Relaxed surfaces of Ca3WO6 (R-3)

Miller indices refer to the conventional cell with roughly a = 9.3 Å, c = 11.1 Å. A slab's termination, or an adsorbate's site, needn't be the most stable one. Unless it was free, the lattice is the bulk crystal's, which may come from another functional.

A (11-20) slab (18 Ca, 36 O and 6 W atoms), relaxed in r2SCAN+rVV10 with the first 20 atoms held:
60
Lattice="6.5032 0 0 -0.3877 9.0505 0 0 0 28.2992" pbc="T T F"
O 5.848 3.463 12.245
O 2.453 8.057 12.176
Ca 3.524 3.699 12.327
O 2.78 1.59 12.792
O 5.932 6.154 12.829
Ca 0.357 1.444 12.91
O 5.082 0.034 13.166
O 1.634 4.664 13.196
W 3.252 0 13.781
W -0.194 4.525 13.781
O 4.482 4.386 14.365
O 1.033 9.016 14.396
O 0.183 2.896 14.733
Ca 5.758 7.606 14.652
O 3.336 7.46 14.77
Ca 2.591 5.352 15.235
O 0.268 5.587 15.317
O 3.662 0.994 15.385
Ca 1.535 1.671 16.123
Ca 4.774 2.854 16.106
O 5.624 7.802 7.569
Ca 3.392 8.1 7.787
O 5.966 1.438 8.127
O 2.58 6.013 8.142
Ca 0.227 5.959 8.259
O 4.878 4.626 8.543
O 1.466 9.02 8.499
O 1.43 3.797 8.658
W -0.339 9.002 8.934
W 3.229 4.659 9.245
O 4.235 8.803 9.674
Ca 5.941 2.884 9.861
O 1.14 4.494 9.932
O -0.028 7.293 10.04
O 3.509 2.981 10.074
Ca 2.757 0.785 10.513
O 0.444 0.958 10.605
O 3.472 5.581 10.793
Ca 4.662 7.497 11.429
Ca 1.293 6.294 11.527
O 2.658 3.533 16.852
O 5.661 7.998 16.959
Ca 3.334 8.207 17.021
O 2.542 6.098 17.417
O 6.125 1.656 17.518
Ca 0.178 5.973 17.569
O 4.924 4.538 17.812
O 1.86 0.195 17.892
W 3.101 4.528 18.448
W 0.015 0.039 18.494
O 1.251 4.478 19.138
O 4.288 8.942 19.108
Ca 5.932 3.066 19.332
O 3.585 3.006 19.465
O 0.065 7.416 19.455
Ca 2.747 0.997 19.828
O 3.526 5.74 19.881
O 0.465 1.099 19.985
Ca 1.48 6.147 20.671
Ca 4.693 7.366 20.726
